Crystal record: Cd3F2Br2Cl2 (Fmmm)

This crystal was modelled from Cd3F2Br4 (I4/mmm; itself a randomly generated crystal) by replacing 50% of the Br by Cl in an ordered pattern.

We optimised the atoms and lattice with plane-wave PBEsol in our DFT code, keeping the symmetry. We then ran the hybrid HSE06@PBE (GPAW) on the result. For comparison we relaxed it with the machine-learned potential SevenNet-0 and r2SCAN (our DFT code).

Computing times, on virtual CPUs of a shared Intel Xeon (Granite Rapids) server
Method | k-points | One run
PBEsol (our DFT code) | 4×4×4 | 60 s on 1 CPU
r2SCAN (our DFT code) | 4×4×4 | 28 s on 1 CPU
HSE06@PBE (GPAW) | 3×3×3 | not given
SevenNet-0 | n/a | under 1 s on 1 CPU
One run is the wall time to compute the 9-atom cell from scratch, at fixed geometry with those k-points, plus any analysis of its bands, orbitals and charges, which differs between methods.

The formation energy's elemental references include the Br2 molecule.

The crystal is orthorhombic (Fmmm). Its primitive cell in extended XYZ format, in Å:
9
Lattice="3.7376 -3.7376 4.2325 -3.7376 3.7376 4.2325 -3.9905 -3.9905 -4.2325" pbc="T T T"
F -3.864 -0.126 2.116
F -0.126 -3.864 2.116
Br 1.852 -1.852 4.233
Br -1.852 1.852 4.233
Cl -1.789 -1.789 4.233
Cl -2.202 -2.202 0
Cd 0 0 4.233
Cd -0.126 -3.864 0
Cd -3.864 -0.126 0

Property | Method and value
Band gap (eV) | PBEsol gives 2.14, HSE06@PBE gives 3.55, r2SCAN gives 2.95
Formation energy (eV/atom) | PBEsol gives −1.292, SevenNet-0 gives −1.318, r2SCAN gives −1.520
Volume per atom (Å³) | PBEsol gives 28.06, SevenNet-0 gives 29.91, r2SCAN gives 28.56
Bulk modulus (GPa) | SevenNet-0 gives 28
Harmonic-mean electron mass (m_e) | PBEsol gives 0.297
Mean electronic permittivity | PBEsol gives 3.15, r2SCAN gives 2.86

In PBEsol the gap is direct; the valence edge is mainly Br p and F p; the conduction edge is mainly Cd s.

At 0 K, PBEsol finds it unstable, with imaginary vibration at the zone centre (down to 32i cm⁻¹).